Relaxed crystal structures

Ca2CdAs2 (Cm), relaxed in r2SCAN+rVV10:
{"group": "Cm", "cell": {"a": 21.391, "b": 4.289, "c": 14.303, "beta": 109.98}, "sites": [["Ca", "2a", 0, 0, 0], ["Ca", "2a", 0.0096, 0, 0.2435], ["Ca", "2a", 0.0415, 0, 0.514], ["Ca", "2a", 0.0679, 0, 0.7867], ["Ca", "2a", 0.1712, 0, 0.173], ["Ca", "2a", 0.2993, 0, 0.4303], ["Ca", "2a", 0.33, 0, 0.1531], ["Ca", "2a", 0.7041, 0, 0.596], ["Ca", "2a", 0.7322, 0, 0.864], ["Ca", "2a", 0.875, 0, 0.7513], ["Cd", "2a", 0.3673, 0, 0.9278], ["Cd", "2a", 0.4595, 0, 0.6362], ["Cd", "2a", 0.6128, 0, 0.9832], ["Cd", "2a", 0.6597, 0, 0.3336], ["Cd", "2a", 0.8942, 0, 0.3659], ["As", "2a", 0.1581, 0, 0.4383], ["As", "2a", 0.1843, 0, 0.9754], ["As", "2a", 0.2754, 0, 0.7444], ["As", "2a", 0.4631, 0, 0.3451], ["As", "2a", 0.48, 0, 0.8471], ["As", "2a", 0.5676, 0, 0.1444], ["As", "2a", 0.5905, 0, 0.6648], ["As", "2a", 0.7672, 0, 0.2595], ["As", "2a", 0.8762, 0, 0.0425], ["As", "2a", 0.8867, 0, 0.5556]]}

KGe3As3 (Pbam), relaxed in r2SCAN+rVV10:
{"group": "Pbam", "cell": {"a": 10.382, "b": 18.916, "c": 3.765}, "sites": [["K", "4g", 0.1764, 0.1935, 0], ["Ge", "4g", 0.1126, 0.9834, 0], ["Ge", "4g", 0.177, 0.8589, 0], ["Ge", "4h", 0.0933, 0.4614, 0.5], ["As", "4g", 0.0854, 0.3791, 0], ["As", "4h", 0.1043, 0.7902, 0.5], ["As", "4h", 0.2195, 0.0419, 0.5]]}
